Relaxed structures from a DFT study of these cases:
- a 2-atom Ta cluster on bare α-Al2O3(0001)
- a single Ta adatom on bare α-Al2O3(0001)
- a 3-atom Ta cluster on bare α-Al2O3(0001)
- a 4-atom Ta cluster on bare α-Al2O3(0001)
- a 5-atom Ta cluster on bare α-Al2O3(0001)
- a 6-atom Ta cluster on bare α-Al2O3(0001)

They can include metastable forms and reference structures, such as a clean host or a free molecule. Learned potentials proposed many of the starting structures, and made any amorphous part.

A slab (Al56O84Ta3, net moment 3 μB), relaxed in r2SCAN+rVV10 with the first 35 atoms held:
143
Lattice="12.5758 0 0 -6.2879 10.891 0 0 0 25.3" pbc="T T F"
Al 0.001 0 2
Al 8.085 1.556 2
Al 3.594 3.112 2
Al -0.897 4.668 2
Al 7.187 6.224 2
Al 2.696 7.78 2
Al -1.796 9.336 2
O 11.002 0.59 2.137
O 1.299 1.069 2.137
O 3.871 1.453 2.137
O 6.511 2.146 2.137
O 9.383 2.625 2.137
O -0.621 3.009 2.137
O 2.019 3.702 2.137
O 4.892 4.181 2.137
O 7.464 4.565 2.137
O -2.472 5.258 2.137
O 0.401 5.737 2.137
O 2.972 6.121 2.137
O 5.612 6.814 2.137
O -4.091 7.293 2.137
O -1.519 7.677 2.137
O 1.121 8.369 2.137
O 3.994 8.848 2.137
O 6.565 9.233 2.137
O -3.37 9.925 2.137
O -0.498 10.404 2.137
O 2.074 10.789 2.137
Al 5.39 1.038 3.002
Al 0.899 2.593 3.002
Al 8.984 4.149 3.002
Al 4.492 5.705 3.002
Al 0.001 7.261 3.002
Al -4.49 8.817 3.002
Al 3.594 10.373 3.002
Al 2.693 0.525 3.282
Al 10.777 2.065 3.272
Al 6.288 3.632 3.289
Al 1.806 5.183 3.279
Al -2.701 6.744 3.283
Al 5.39 8.296 3.287
Al 0.905 9.858 3.29
O 4.268 0.083 4.281
O 6.778 0.555 4.281
O 9.586 0.921 4.264
O -0.203 1.613 4.263
O 2.305 2.124 4.289
O 5.099 2.493 4.293
O 7.86 3.175 4.272
O 10.378 3.67 4.253
O 0.619 4.061 4.263
O 3.378 4.731 4.28
O 5.89 5.229 4.279
O 8.697 5.604 4.282
O -1.105 6.295 4.279
O 1.401 6.792 4.293
O 4.208 7.151 4.275
O 6.99 7.835 4.284
O -3.053 8.334 4.316
O -0.305 8.709 4.313
O 2.466 9.383 4.294
O 4.996 9.879 4.267
O -4.759 10.258 4.279
Al -0.91 4.655 5.087
Al 8.076 1.546 5.163
Al 3.599 3.129 5.197
Al 7.178 6.218 5.19
Al 2.723 7.766 5.206
Al -1.798 9.408 5.181
Al 6.296 10.872 5.151
Al 0.024 7.263 5.534
Al 5.385 1.059 5.612
Al 0.936 2.572 5.599
Al 8.951 4.159 5.602
Al 4.502 5.703 5.595
Al -4.48 8.798 5.601
Al 3.571 10.346 5.615
O 11.195 0.468 6.393
O 9.192 2.507 6.392
O -0.611 3.222 6.373
O -2.277 5.152 6.438
O 8.359 0.125 6.478
O 1.113 0.947 6.464
O 3.856 1.666 6.503
O 6.678 2.045 6.485
O 2.182 3.611 6.488
O 4.695 4.091 6.502
O 7.45 4.785 6.459
O 0.228 5.657 6.507
O 2.994 6.324 6.479
O 5.789 6.703 6.489
O 8.322 7.184 6.5
O 1.257 8.247 6.543
O 3.793 8.723 6.463
O 6.582 9.424 6.466
O -3.164 9.769 6.503
O -0.697 10.307 6.488
O -1.371 7.734 6.7
Al 10.772 2.042 7.212
Al 2.661 0.547 7.519
Al 6.304 3.633 7.504
Al 1.831 5.208 7.475
Al -2.745 6.675 7.535
Al 5.375 8.305 7.493
Al -0.911 4.606 7.582
Al 0.946 9.901 7.567
Al 6.268 10.868 7.728
Al 8.108 1.592 7.755
Al 3.546 3.104 7.795
Al 7.194 6.19 7.783
Al 2.705 7.837 7.833
Al -1.787 9.361 7.823
Al -0.053 7.291 8.244
O 10.502 3.509 8.434
O -0.423 1.565 8.524
O 9.679 1.148 8.565
O 5.091 2.706 8.644
O 7.741 3.125 8.588
O 6.056 5.108 8.646
O 8.718 5.731 8.633
O 1.527 6.677 8.578
O 6.794 7.733 8.631
O 5.128 9.797 8.562
O -4.787 10.466 8.626
O 4.081 0 8.656
O 6.982 0.503 8.653
O 2.384 2.03 8.652
O 0.529 4.208 8.671
O 3.157 4.639 8.658
O 4.216 7.355 8.654
O -2.908 8.199 8.659
O -0.254 8.949 8.654
O 2.379 9.391 8.656
Al 5.395 1.057 8.825
Al 4.479 5.693 8.778
O -1.218 6.032 8.752
Al -4.49 8.806 8.791
Al 0.865 2.544 9.303
Al 8.997 4.131 9.271
Al 3.664 10.396 9.312
Ta 10.827 2.126 10.134
Ta -0.692 4.592 10.381
Ta 10.768 0.547 11.948

A slab (Al56O84Ta3, net moment 1 μB), relaxed in PBEsol with the first 35 atoms held:
143
Lattice="12.5758 0 0 -6.2879 10.891 0 0 0 25.3" pbc="T T F"
Al 0.001 0 2
Al 8.085 1.556 2
Al 3.594 3.112 2
Al -0.897 4.668 2
Al 7.187 6.224 2
Al 2.696 7.78 2
Al -1.796 9.336 2
O 11.002 0.59 2.137
O 1.299 1.069 2.137
O 3.871 1.453 2.137
O 6.511 2.146 2.137
O 9.383 2.625 2.137
O -0.621 3.009 2.137
O 2.019 3.702 2.137
O 4.892 4.181 2.137
O 7.464 4.565 2.137
O -2.472 5.258 2.137
O 0.401 5.737 2.137
O 2.972 6.121 2.137
O 5.612 6.814 2.137
O -4.091 7.293 2.137
O -1.519 7.677 2.137
O 1.121 8.369 2.137
O 3.994 8.848 2.137
O 6.565 9.233 2.137
O -3.37 9.925 2.137
O -0.498 10.404 2.137
O 2.074 10.789 2.137
Al 5.39 1.038 3.002
Al 0.899 2.593 3.002
Al 8.984 4.149 3.002
Al 4.492 5.705 3.002
Al 0.001 7.261 3.002
Al -4.49 8.817 3.002
Al 3.594 10.373 3.002
Al 2.696 0.516 3.293
Al 10.779 2.073 3.3
Al 6.29 3.631 3.292
Al 1.796 5.184 3.29
Al -2.695 6.743 3.296
Al 5.392 8.299 3.295
Al 0.897 9.86 3.298
O 4.273 0.061 4.285
O 6.793 0.557 4.293
O 9.586 0.94 4.308
O -0.22 1.621 4.298
O 2.292 2.112 4.27
O 5.112 2.484 4.268
O 7.875 3.179 4.296
O 10.381 3.665 4.296
O 0.607 4.053 4.298
O 3.377 4.738 4.271
O 5.902 5.23 4.288
O 8.701 5.604 4.295
O -1.114 6.277 4.301
O 1.397 6.79 4.294
O 4.215 7.163 4.283
O 6.977 7.848 4.286
O -3.078 8.333 4.295
O -0.286 8.704 4.29
O 2.464 9.398 4.308
O 4.988 9.897 4.296
O -4.777 10.263 4.287
Al 3.601 3.107 5.12
Al 8.07 1.562 5.213
Al -0.911 4.649 5.207
Al 7.189 6.238 5.194
Al 2.712 7.778 5.186
Al -1.79 9.345 5.194
Al -6.285 10.886 5.193
Al 5.393 1.025 5.631
Al 0.894 2.576 5.621
Al 8.985 4.153 5.584
Al 4.511 5.711 5.615
Al -0.008 7.266 5.554
Al -4.488 8.809 5.593
Al 3.58 10.387 5.612
O 3.858 1.665 6.45
O 2.205 3.592 6.442
O 4.711 4.059 6.433
O 2.976 6.354 6.44
O 8.354 0.116 6.528
O 11.172 0.49 6.505
O 1.129 0.955 6.483
O 6.689 2.053 6.478
O -0.592 3.244 6.518
O 7.478 4.774 6.504
O -2.308 5.125 6.519
O 0.228 5.66 6.522
O 5.807 6.708 6.48
O 8.305 7.202 6.506
O -1.476 7.848 6.532
O 3.789 8.762 6.495
O 6.584 9.433 6.508
O -3.195 9.793 6.49
O -0.687 10.282 6.467
O 9.194 2.577 6.559
O 1.232 8.208 6.591
Al 1.833 5.196 7.341
Al 6.28 3.65 7.425
Al 2.719 0.501 7.47
Al 10.794 2.075 7.535
Al -2.692 6.723 7.533
Al 5.388 8.296 7.501
Al 0.854 9.903 7.566
Al 3.588 3.092 7.654
Al 0.017 0.024 7.788
Al 8.012 1.555 7.841
Al -0.833 4.629 7.842
Al 7.155 6.217 7.803
Al 2.716 7.776 7.805
Al -1.788 9.353 7.799
Al 0.031 7.277 8.403
O 3.238 4.702 8.479
O -0.379 1.544 8.644
O 5.117 2.71 8.599
Al 9.003 4.126 8.589
O 8.694 5.797 8.649
O -1.257 6.174 8.641
O 4.232 7.378 8.627
O 5.177 9.795 8.646
O -2.195 10.88 8.606
O 6.857 0.484 8.681
O 9.577 1.16 8.674
O 2.512 1.992 8.654
O 7.631 3.11 8.681
O -1.973 3.55 8.7
O 0.77 4.221 8.719
O 5.991 5.101 8.651
O 1.607 6.602 8.678
O 6.77 7.738 8.679
O -2.907 8.217 8.651
Al -4.491 8.812 8.711
O -0.282 8.931 8.677
O 2.281 9.309 8.665
O -4.752 10.492 8.666
Al 3.59 10.383 8.763
Al 0.878 2.523 9.294
Al 4.542 5.838 9.329
Al 5.309 0.96 9.389
Ta 2.401 4.577 10.334
Ta 4.973 3.396 10.502
Ta 2.985 2.148 10.822

A slab (Al56O84Ta3, net moment 1 μB), relaxed in rev-vdW-DF2 with the first 35 atoms held:
143
Lattice="12.5758 0 0 -6.2879 10.891 0 0 0 25.3" pbc="T T F"
Al 0.001 0 2
Al 8.085 1.556 2
Al 3.594 3.112 2
Al -0.897 4.668 2
Al 7.187 6.224 2
Al 2.696 7.78 2
Al -1.796 9.336 2
O 11.002 0.59 2.137
O 1.299 1.069 2.137
O 3.871 1.453 2.137
O 6.511 2.146 2.137
O 9.383 2.625 2.137
O -0.621 3.009 2.137
O 2.019 3.702 2.137
O 4.892 4.181 2.137
O 7.464 4.565 2.137
O -2.472 5.258 2.137
O 0.401 5.737 2.137
O 2.972 6.121 2.137
O 5.612 6.814 2.137
O -4.091 7.293 2.137
O -1.519 7.677 2.137
O 1.121 8.369 2.137
O 3.994 8.848 2.137
O 6.565 9.233 2.137
O -3.37 9.925 2.137
O -0.498 10.404 2.137
O 2.074 10.789 2.137
Al 5.39 1.038 3.002
Al 0.899 2.593 3.002
Al 8.984 4.149 3.002
Al 4.492 5.705 3.002
Al 0.001 7.261 3.002
Al -4.49 8.817 3.002
Al 3.594 10.373 3.002
Al 2.696 0.516 3.299
Al 10.779 2.073 3.307
Al 6.292 3.631 3.3
Al 1.795 5.186 3.299
Al -2.694 6.742 3.305
Al 5.391 8.299 3.303
Al 0.897 9.858 3.305
O 4.273 0.061 4.294
O 6.794 0.558 4.303
O 9.591 0.94 4.313
O -0.219 1.62 4.309
O 2.294 2.111 4.282
O 5.112 2.487 4.28
O 7.874 3.179 4.305
O 10.384 3.666 4.307
O 0.609 4.05 4.307
O 3.375 4.737 4.283
O 5.899 5.229 4.298
O 8.702 5.603 4.306
O -1.114 6.281 4.31
O 1.397 6.786 4.304
O 4.211 7.163 4.296
O 6.974 7.845 4.298
O -3.083 8.332 4.301
O -0.285 8.706 4.299
O 2.469 9.401 4.309
O 4.992 9.896 4.303
O -4.777 10.265 4.297
Al 3.6 3.107 5.133
Al 8.078 1.562 5.218
Al -0.906 4.658 5.212
Al 7.19 6.233 5.203
Al 2.702 7.785 5.196
Al -1.793 9.339 5.198
Al -6.285 10.885 5.204
Al 5.395 1.024 5.641
Al 0.892 2.576 5.635
Al 8.99 4.15 5.615
Al 4.505 5.716 5.628
Al -0.004 7.27 5.6
Al -4.491 8.809 5.614
Al 3.585 10.386 5.628
O 8.356 0.114 6.537
O 11.175 0.49 6.52
O 1.133 0.956 6.507
O 3.861 1.665 6.47
O 6.69 2.055 6.497
O -0.598 3.236 6.538
O 2.202 3.592 6.468
O 4.708 4.065 6.458
O 7.471 4.774 6.519
O -2.295 5.135 6.534
O 0.227 5.646 6.536
O 2.97 6.348 6.469
O 5.803 6.707 6.505
O 8.303 7.194 6.523
O -1.498 7.859 6.535
O 3.801 8.761 6.51
O 6.579 9.434 6.526
O -3.198 9.8 6.503
O -0.683 10.279 6.484
O 9.195 2.556 6.562
O 1.267 8.238 6.57
Al 6.283 3.649 7.433
Al 1.822 5.195 7.371
Al 2.721 0.5 7.488
Al 10.789 2.072 7.543
Al -2.695 6.725 7.528
Al 5.386 8.297 7.517
Al 0.866 9.892 7.556
Al 3.586 3.094 7.675
Al 0.016 0.023 7.809
Al 8.022 1.552 7.849
Al -0.84 4.632 7.847
Al 7.154 6.214 7.82
Al 2.71 7.782 7.81
Al -1.792 9.347 7.8
O 3.23 4.698 8.531
O 5.12 2.701 8.619
O 4.225 7.375 8.648
O -2.189 10.872 8.628
O 6.867 0.474 8.688
O 9.578 1.154 8.703
O -0.379 1.545 8.667
O 2.513 1.997 8.686
O 7.639 3.104 8.722
O -1.979 3.555 8.728
O 5.99 5.097 8.685
O 8.692 5.798 8.683
O -1.272 6.163 8.693
O 1.605 6.621 8.723
Al 0.015 7.271 8.695
O 6.776 7.737 8.707
O -2.908 8.216 8.679
O -0.286 8.935 8.707
O 2.283 9.307 8.694
O 5.174 9.797 8.68
O -4.753 10.486 8.7
Al 8.999 4.132 8.787
O 0.756 4.224 8.753
Al -4.489 8.811 8.825
Al 3.59 10.38 8.86
Al 0.875 2.525 9.323
Al 4.535 5.837 9.35
Al 5.327 0.935 9.412
Ta 2.413 4.561 10.417
Ta 5.027 3.383 10.528
Ta 3.001 2.144 10.872

A slab (Al56O84Ta3, net moment 3 μB), relaxed in PBEsol with the first 35 atoms held:
143
Lattice="12.5758 0 0 -6.2879 10.891 0 0 0 25.3" pbc="T T F"
Al 0.001 0 2
Al 8.085 1.556 2
Al 3.594 3.112 2
Al -0.897 4.668 2
Al 7.187 6.224 2
Al 2.696 7.78 2
Al -1.796 9.336 2
O 11.002 0.59 2.137
O 1.299 1.069 2.137
O 3.871 1.453 2.137
O 6.511 2.146 2.137
O 9.383 2.625 2.137
O -0.621 3.009 2.137
O 2.019 3.702 2.137
O 4.892 4.181 2.137
O 7.464 4.565 2.137
O -2.472 5.258 2.137
O 0.401 5.737 2.137
O 2.972 6.121 2.137
O 5.612 6.814 2.137
O -4.091 7.293 2.137
O -1.519 7.677 2.137
O 1.121 8.369 2.137
O 3.994 8.848 2.137
O 6.565 9.233 2.137
O -3.37 9.925 2.137
O -0.498 10.404 2.137
O 2.074 10.789 2.137
Al 5.39 1.038 3.002
Al 0.899 2.593 3.002
Al 8.984 4.149 3.002
Al 4.492 5.705 3.002
Al 0.001 7.261 3.002
Al -4.49 8.817 3.002
Al 3.594 10.373 3.002
Al 2.693 0.525 3.294
Al 10.777 2.065 3.284
Al 6.288 3.632 3.3
Al 1.807 5.184 3.29
Al -2.701 6.744 3.295
Al 5.39 8.296 3.298
Al 0.905 9.858 3.302
O 4.267 0.086 4.293
O 6.776 0.555 4.292
O 9.589 0.92 4.273
O -0.204 1.616 4.271
O 2.306 2.123 4.299
O 5.101 2.494 4.304
O 7.858 3.176 4.281
O 10.375 3.667 4.261
O 0.623 4.062 4.273
O 3.377 4.733 4.29
O 5.888 5.227 4.288
O 8.699 5.606 4.291
O -1.105 6.298 4.289
O 1.403 6.789 4.304
O 4.21 7.15 4.285
O 6.987 7.837 4.293
O -3.054 8.332 4.326
O -0.302 8.71 4.323
O 2.464 9.383 4.305
O 4.995 9.877 4.276
O -4.757 10.256 4.287
Al -0.911 4.654 5.096
Al 8.076 1.545 5.175
Al 3.599 3.131 5.212
Al 7.177 6.218 5.202
Al 2.725 7.765 5.221
Al -1.797 9.405 5.196
Al 6.296 10.873 5.16
Al 0.025 7.263 5.549
Al 5.386 1.06 5.627
Al 0.938 2.573 5.613
Al 8.95 4.16 5.617
Al 4.502 5.704 5.608
Al -4.48 8.799 5.612
Al 3.569 10.345 5.629
O 11.198 0.466 6.407
O 9.19 2.505 6.405
O -0.608 3.227 6.385
O -2.276 5.156 6.449
O 8.359 0.126 6.498
O 1.114 0.944 6.477
O 3.856 1.666 6.524
O 6.676 2.047 6.512
O 2.18 3.613 6.51
O 4.696 4.096 6.528
O 7.447 4.786 6.475
O 0.23 5.66 6.535
O 2.996 6.322 6.503
O 5.785 6.704 6.509
O 8.321 7.188 6.517
O 3.794 8.722 6.482
O 6.582 9.421 6.487
O -3.167 9.769 6.524
O -0.695 10.309 6.509
O 1.258 8.248 6.564
O -1.373 7.737 6.715
Al 10.775 2.041 7.223
Al 2.66 0.548 7.543
Al 6.311 3.635 7.538
Al 1.828 5.209 7.507
Al 5.372 8.306 7.521
Al -0.916 4.606 7.606
Al -2.745 6.675 7.559
Al 0.949 9.902 7.595
Al 6.27 10.867 7.749
Al 8.112 1.598 7.783
Al 3.546 3.105 7.822
Al 7.193 6.191 7.806
Al -1.783 9.359 7.849
Al 2.704 7.839 7.863
Al -0.05 7.285 8.26
O 10.493 3.495 8.439
O -0.413 1.571 8.54
O 9.685 1.15 8.594
O 7.75 3.13 8.631
O 1.532 6.674 8.615
O 5.131 9.799 8.598
O 6.994 0.501 8.69
O 2.39 2.027 8.685
O 5.094 2.719 8.68
O 0.515 4.216 8.731
O 3.143 4.634 8.695
O 6.063 5.105 8.682
Al 4.476 5.692 8.75
O 8.716 5.743 8.657
O 4.218 7.364 8.69
O 6.784 7.732 8.661
O -2.897 8.192 8.689
O -0.249 8.95 8.686
O 2.375 9.391 8.693
O -4.786 10.476 8.658
O -2.215 10.887 8.688
Al 5.397 1.059 8.81
O -1.231 6.027 8.787
Al -4.487 8.805 8.766
Al 9.011 4.15 9.326
Al 0.877 2.54 9.365
Al 3.664 10.397 9.359
Ta 10.856 2.118 10.127
Ta -0.735 4.564 10.396
Ta 10.728 0.605 11.973

A slab (Al56O84Ta3, net moment 3 μB), relaxed in rev-vdW-DF2 with the first 35 atoms held:
143
Lattice="12.5758 0 0 -6.2879 10.891 0 0 0 25.3" pbc="T T F"
Al 0.001 0 2
Al 8.085 1.556 2
Al 3.594 3.112 2
Al -0.897 4.668 2
Al 7.187 6.224 2
Al 2.696 7.78 2
Al -1.796 9.336 2
O 11.002 0.59 2.137
O 1.299 1.069 2.137
O 3.871 1.453 2.137
O 6.511 2.146 2.137
O 9.383 2.625 2.137
O -0.621 3.009 2.137
O 2.019 3.702 2.137
O 4.892 4.181 2.137
O 7.464 4.565 2.137
O -2.472 5.258 2.137
O 0.401 5.737 2.137
O 2.972 6.121 2.137
O 5.612 6.814 2.137
O -4.091 7.293 2.137
O -1.519 7.677 2.137
O 1.121 8.369 2.137
O 3.994 8.848 2.137
O 6.565 9.233 2.137
O -3.37 9.925 2.137
O -0.498 10.404 2.137
O 2.074 10.789 2.137
Al 5.39 1.038 3.002
Al 0.899 2.593 3.002
Al 8.984 4.149 3.002
Al 4.492 5.705 3.002
Al 0.001 7.261 3.002
Al -4.49 8.817 3.002
Al 3.594 10.373 3.002
Al 2.693 0.525 3.302
Al 10.777 2.065 3.291
Al 6.288 3.632 3.308
Al 1.806 5.184 3.299
Al -2.701 6.744 3.304
Al 5.39 8.296 3.306
Al 0.905 9.858 3.31
O 4.267 0.085 4.301
O 6.779 0.554 4.301
O 9.588 0.922 4.283
O -0.205 1.614 4.281
O 2.306 2.122 4.309
O 5.102 2.495 4.312
O 7.859 3.176 4.291
O 10.378 3.667 4.271
O 0.622 4.061 4.283
O 3.376 4.731 4.3
O 5.889 5.227 4.298
O 8.698 5.606 4.301
O -1.108 6.297 4.302
O 1.402 6.788 4.313
O 4.21 7.152 4.294
O 6.987 7.837 4.301
O -3.052 8.332 4.337
O -0.302 8.711 4.333
O 2.464 9.384 4.314
O 4.995 9.878 4.285
O -4.757 10.259 4.297
Al -0.909 4.654 5.114
Al 8.076 1.547 5.189
Al 3.601 3.128 5.222
Al 7.177 6.22 5.213
Al 2.723 7.764 5.23
Al -1.797 9.407 5.206
Al 6.295 10.872 5.174
Al 5.388 1.06 5.646
Al 0.937 2.572 5.628
Al 8.95 4.16 5.632
Al 4.503 5.703 5.629
Al 0.023 7.263 5.572
Al -4.48 8.8 5.633
Al 3.57 10.346 5.643
O 11.195 0.468 6.431
O 9.193 2.507 6.43
O -0.61 3.221 6.412
O 8.36 0.125 6.519
O 1.115 0.945 6.5
O 3.856 1.664 6.539
O 6.681 2.048 6.528
O 2.18 3.613 6.529
O 4.697 4.089 6.542
O 7.447 4.784 6.497
O -2.28 5.154 6.474
O 2.99 6.323 6.516
O 5.788 6.708 6.526
O 8.321 7.186 6.531
O 3.795 8.724 6.501
O 6.578 9.423 6.503
O -3.164 9.774 6.54
O -0.693 10.304 6.526
O 0.228 5.652 6.551
O 1.259 8.252 6.577
O -1.377 7.736 6.743
Al 10.774 2.041 7.259
Al 1.829 5.208 7.52
Al 5.374 8.306 7.536
Al 2.664 0.546 7.559
Al 6.308 3.634 7.554
Al -0.917 4.603 7.635
Al -2.752 6.678 7.574
Al 0.944 9.902 7.607
Al 8.111 1.599 7.808
Al 3.55 3.103 7.84
Al 7.188 6.194 7.827
Al 6.27 10.866 7.774
Al 2.703 7.834 7.876
Al -1.788 9.361 7.868
Al -0.06 7.287 8.332
O 10.491 3.499 8.486
O 9.682 1.144 8.634
O -0.412 1.565 8.585
O 1.529 6.673 8.639
O 5.129 9.797 8.624
O 6.989 0.502 8.717
O 2.396 2.025 8.707
O 5.094 2.712 8.71
O 7.746 3.13 8.66
O 3.148 4.634 8.722
O 6.056 5.109 8.71
O 8.711 5.745 8.682
O 4.214 7.359 8.717
O 6.786 7.735 8.693
O -2.904 8.198 8.721
O -0.255 8.956 8.718
O 2.37 9.384 8.712
O -4.786 10.471 8.688
O -2.21 10.889 8.718
O 0.515 4.21 8.759
O -1.234 6.024 8.822
Al 5.397 1.056 8.911
Al 4.474 5.693 8.869
Al -4.491 8.805 8.879
Al 0.887 2.538 9.396
Al 9 4.155 9.362
Al 3.655 10.382 9.383
Ta 10.852 2.107 10.194
Ta -0.723 4.568 10.458
Ta 10.692 0.553 12.031

A slab (Al56O84Ta4), relaxed in r2SCAN+rVV10 with the first 35 atoms held:
144
Lattice="12.5758 0 0 -6.2879 10.891 0 0 0 25.3" pbc="T T F"
Al 0.001 0 2
Al 8.085 1.556 2
Al 3.594 3.112 2
Al -0.897 4.668 2
Al 7.187 6.224 2
Al 2.696 7.78 2
Al -1.796 9.336 2
O 11.002 0.59 2.137
O 1.299 1.069 2.137
O 3.871 1.453 2.137
O 6.511 2.146 2.137
O 9.383 2.625 2.137
O -0.621 3.009 2.137
O 2.019 3.702 2.137
O 4.892 4.181 2.137
O 7.464 4.565 2.137
O -2.472 5.258 2.137
O 0.401 5.737 2.137
O 2.972 6.121 2.137
O 5.612 6.814 2.137
O -4.091 7.293 2.137
O -1.519 7.677 2.137
O 1.121 8.369 2.137
O 3.994 8.848 2.137
O 6.565 9.233 2.137
O -3.37 9.925 2.137
O -0.498 10.404 2.137
O 2.074 10.789 2.137
Al 5.39 1.038 3.002
Al 0.899 2.593 3.002
Al 8.984 4.149 3.002
Al 4.492 5.705 3.002
Al 0.001 7.261 3.002
Al -4.49 8.817 3.002
Al 3.594 10.373 3.002
Al 2.692 0.516 3.286
Al 10.781 2.074 3.291
Al 6.292 3.628 3.277
Al 1.793 5.19 3.285
Al -2.689 6.743 3.284
Al 5.387 8.303 3.276
Al 0.901 9.851 3.287
O 4.28 0.064 4.29
O 6.789 0.565 4.279
O 9.603 0.936 4.287
O -0.208 1.623 4.284
O 2.317 2.109 4.3
O 5.091 2.481 4.283
O 7.869 3.157 4.297
O 10.387 3.667 4.3
O 0.613 4.044 4.294
O 3.368 4.738 4.276
O 5.889 5.218 4.258
O 8.708 5.592 4.259
O -1.11 6.289 4.287
O 1.395 6.788 4.279
O 4.199 7.154 4.271
O 6.975 7.843 4.258
O -3.086 8.338 4.283
O -0.294 8.726 4.299
O 2.473 9.404 4.273
O 4.997 9.9 4.275
O -4.772 10.272 4.274
Al 7.199 6.219 5.085
Al 0.005 0.005 5.167
Al 8.102 1.535 5.197
Al 3.583 3.134 5.172
Al -0.892 4.675 5.198
Al 2.681 7.788 5.163
Al -1.807 9.334 5.204
Al 5.393 1.019 5.518
Al 0.888 2.591 5.609
Al 9.015 4.124 5.619
Al 4.461 5.71 5.59
Al 0 7.271 5.6
Al -4.466 8.819 5.603
Al 3.591 10.392 5.62
O 4.692 4.06 6.41
O 7.46 4.765 6.403
O 5.804 6.704 6.401
O 8.294 7.167 6.441
O 3.81 8.731 6.417
O 6.576 9.433 6.425
O 8.36 0.121 6.46
O 11.198 0.465 6.491
O 1.126 0.97 6.486
O 6.637 2.014 6.5
O 9.178 2.504 6.523
O -0.622 3.212 6.513
O 2.208 3.576 6.482
O -2.298 5.159 6.486
O 0.215 5.655 6.501
O 2.981 6.356 6.477
O -1.516 7.897 6.498
O 1.295 8.267 6.481
O -3.18 9.816 6.462
O -0.679 10.369 6.538
O 3.987 1.627 6.611
Al 5.383 8.305 7.236
Al 6.275 3.635 7.272
Al 2.671 0.485 7.528
Al 1.808 5.208 7.492
Al -2.712 6.763 7.47
Al 0.946 9.861 7.53
Al 10.759 2.037 7.56
Al 7.171 6.192 7.598
Al 8.152 1.519 7.831
Al 3.592 3.17 7.799
Al -0.941 4.654 7.787
Al 2.723 7.803 7.754
Al -1.838 9.318 7.819
Al 6.277 10.868 7.754
Al 5.354 1.04 8.245
O 5.967 5.077 8.445
O 6.938 0.48 8.607
O 2.477 2.028 8.634
O 7.675 3.149 8.64
O 0.609 4.257 8.633
O 3.211 4.699 8.591
O 8.652 5.79 8.608
O -1.323 6.204 8.646
O 1.607 6.696 8.642
O 4.342 7.348 8.602
O 6.835 7.694 8.602
O -3.009 8.223 8.638
O -0.278 8.906 8.627
O 2.366 9.329 8.587
O 5.177 9.666 8.579
O -4.791 10.444 8.602
O -2.213 10.858 8.638
O 9.638 1.028 8.69
O -0.39 1.499 8.651
O 5.18 2.749 8.668
O 10.499 3.563 8.662
Al 0.893 2.595 8.797
Al 0.011 7.251 8.779
Al 9.004 4.164 9.275
Al 4.419 5.691 9.335
Al -4.487 8.899 9.287
Al 3.628 10.283 9.354
Ta 6.412 4.073 10.23
Ta 5.456 8.158 10.233
Ta 7.662 6.422 10.533
Ta 5.475 5.992 11.766
